Relaxed crystal structures

Pd2CuSn (Pmma), relaxed in r2SCAN:
{"group": "Pmma", "cell": {"a": 7.859, "b": 3.924, "c": 7.983}, "sites": [["Pd", "2e", 0.25, 0, 0.0026], ["Pd", "2f", 0.25, 0.5, 0.261], ["Pd", "4i", 0.0134, 0, 0.7383], ["Cu", "2e", 0.25, 0, 0.4953], ["Cu", "2f", 0.25, 0.5, 0.7466], ["Sn", "2b", 0, 0.5, 0], ["Sn", "2d", 0, 0.5, 0.5]]}

YPd2Cu2Ag (Imm2), relaxed in r2SCAN:
{"group": "Imm2", "cell": {"a": 4.988, "b": 5.427, "c": 7.167}, "sites": [["Y", "2a", 0, 0, 0], ["Pd", "4d", 0, 0.2498, 0.3719], ["Cu", "4c", 0.2508, 0, 0.6183], ["Ag", "2b", 0, 0.5, 0.757]]}

Li2Pd3Cu3 (Pmmm), relaxed in r2SCAN:
{"group": "Pmmm", "cell": {"a": 4.126, "b": 4.243, "c": 5.803}, "sites": [["Li", "2q", 0, 0, 0.2477], ["Pd", "1b", 0.5, 0, 0], ["Pd", "1d", 0.5, 0, 0.5], ["Pd", "1e", 0, 0.5, 0], ["Cu", "1g", 0, 0.5, 0.5], ["Cu", "2t", 0.5, 0.5, 0.2596]]}

LaPdCu (P-62m), relaxed in r2SCAN:
{"group": "P-62m", "cell": {"a": 7.288, "c": 4.083}, "sites": [["La", "3f", 0.4055, 0, 0], ["Pd", "1a", 0, 0, 0], ["Pd", "2d", "1/3", "2/3", 0.5], ["Cu", "3g", 0.775, 0, 0.5]]}

Pd4Cu5Al (P-1), relaxed in r2SCAN:
{"group": "P-1", "cell": {"a": 4.367, "b": 5.238, "c": 6.165, "alpha": 75.86, "beta": 73.73, "gamma": 80.55}, "sites": [["Pd", "2i", 0.1849, 0.7934, 0.6126], ["Pd", "2i", 0.3828, 0.5997, 0.1999], ["Cu", "1a", 0, 0, 0], ["Cu", "2i", 0.2131, 0.2871, 0.603], ["Cu", "2i", 0.4108, 0.0893, 0.1962], ["Al", "1c", 0, 0.5, 0]]}

PrPd2Cu3 (Imm2), relaxed in r2SCAN:
{"group": "Imm2", "cell": {"a": 4.897, "b": 5.478, "c": 7.348}, "sites": [["Pr", "2a", 0, 0, 0], ["Pd", "4d", 0, 0.2461, 0.3613], ["Cu", "2b", 0, 0.5, 0.7884], ["Cu", "4c", 0.2496, 0, 0.6101]]}

Pd5Cu2Al (Pbam), relaxed in r2SCAN:
{"group": "Pbam", "cell": {"a": 5.302, "b": 10.296, "c": 4.062}, "sites": [["Pd", "2a", 0, 0, 0], ["Pd", "4g", 0.0972, 0.2631, 0], ["Pd", "4h", 0.1798, 0.6107, 0.5], ["Cu", "4h", 0.1741, 0.8666, 0.5], ["Al", "2c", 0, 0.5, 0]]}

LiPd5Cu2 (I4/mmm), relaxed in r2SCAN:
{"group": "I4/mmm", "cell": {"a": 5.448, "c": 7.422}, "sites": [["Li", "2a", 0, 0, 0], ["Pd", "2b", 0, 0, 0.5], ["Pd", "8f", 0.25, 0.25, 0.25], ["Cu", "4c", 0, 0.5, 0]]}

Pd6PtCu (Fm-3m), relaxed in r2SCAN:
{"group": "Fm-3m", "cell": {"a": 7.757}, "sites": [["Pd", "24d", 0, 0.25, 0.25], ["Pt", "4a", 0, 0, 0], ["Cu", "4b", 0.5, 0.5, 0.5]]}

Th3Pd2Cu (P21/m), relaxed in r2SCAN:
{"group": "P2_1/m", "cell": {"a": 5.977, "b": 4.445, "c": 10.825, "beta": 94.77}, "sites": [["Th", "2e", 0.0879, 0.25, 0.2795], ["Th", "2e", 0.2261, 0.25, 0.9519], ["Th", "2e", 0.3808, 0.25, 0.6223], ["Pd", "2e", 0.5562, 0.25, 0.1895], ["Pd", "2e", 0.85, 0.25, 0.5327], ["Cu", "2e", 0.7061, 0.25, 0.86]]}

PrPd2Cu2Ag (Imm2), relaxed in r2SCAN:
{"group": "Imm2", "cell": {"a": 5.086, "b": 5.478, "c": 7.283}, "sites": [["Pr", "2a", 0, 0, 0], ["Pd", "4d", 0, 0.2492, 0.3728], ["Cu", "4c", 0.251, 0, 0.6177], ["Ag", "2b", 0, 0.5, 0.7605]]}
